Relaxed crystal structures

NiHf(BO3)2 (R-3), relaxed in r2SCAN+U:
{"group": "R-3", "cell": {"a": 4.731, "c": 14.96}, "sites": [["Ni", "3a", 0, 0, 0], ["Hf", "3b", 0, 0, 0.5], ["B", "6c", 0, 0, 0.2523], ["O", "18f", 0.2895, -0.003, 0.2504]]}

NiB2O4 (C2/c), relaxed in r2SCAN+U:
{"group": "C2/c", "cell": {"a": 9.259, "b": 5.526, "c": 4.424, "beta": 108.31}, "sites": [["Ni", "4e", 0.5, 0.8472, 0.25], ["B", "8f", 0.3149, 0.6077, 0.628], ["O", "8f", 0.6443, 0.8502, 0.9806], ["O", "8f", 0.3628, 0.5904, 0.9701]]}

NiSiB2O6 (C2/c), relaxed in r2SCAN+U:
{"group": "C2/c", "cell": {"a": 8.966, "b": 7.855, "c": 4.807, "beta": 111.02}, "sites": [["Ni", "4e", 0, 0.2899, 0.25], ["Si", "4e", 0, 0.8913, 0.25], ["B", "8f", 0.297, 0.082, 0.2615], ["O", "8f", 0.1122, 0.0798, 0.1398], ["O", "8f", 0.3686, 0.2544, 0.3078], ["O", "8f", 0.3486, 0.9835, 0.0641]]}

MgNiSi2O6 (P21/c), relaxed in r2SCAN+U:
{"group": "P2_1/c", "cell": {"a": 9.61, "b": 8.787, "c": 5.154, "beta": 108.23}, "sites": [["Ni", "4e", 0.2516, 0.656, 0.2158], ["Mg", "4e", 0.2561, 0.0104, 0.2113], ["Si", "4e", 0.0433, 0.3412, 0.2922], ["Si", "4e", 0.555, 0.8368, 0.2261], ["O", "4e", 0.8661, 0.3406, 0.1872], ["O", "4e", 0.1219, 0.5022, 0.3194], ["O", "4e", 0.1058, 0.281, 0.6134], ["O", "4e", 0.3772, 0.8395, 0.1232], ["O", "4e", 0.6351, 0.982, 0.3907], ["O", "4e", 0.6068, 0.6919, 0.4484]]}
